Relaxed crystal structures

RhPS (P213), relaxed in PBE:
{"group": "P2_13", "cell": {"a": 5.683}, "sites": [["Rh", "4a", 0.9941, 0.9941, 0.9941], ["P", "4a", 0.3897, 0.3897, 0.3897], ["S", "4a", 0.6104, 0.6104, 0.6104]]}

CoPS (P213), relaxed in PBE:
{"group": "P2_13", "cell": {"a": 5.416}, "sites": [["Co", "4a", 0.9979, 0.9979, 0.9979], ["P", "4a", 0.3846, 0.3846, 0.3846], ["S", "4a", 0.6162, 0.6162, 0.6162]]}

LaPS (P21/m), relaxed in PBE:
{"group": "P2_1/m", "cell": {"a": 5.706, "b": 5.633, "c": 8.701, "beta": 91.07}, "sites": [["La", "2e", 0.9902, 0.25, 0.2972], ["La", "2e", 0.4913, 0.75, 0.2768], ["S", "2e", 1.0041, 0.25, 0.634], ["S", "2e", 0.5037, 0.75, 0.6285], ["P", "4f", 0.1912, 0.048, 0.0059]]}
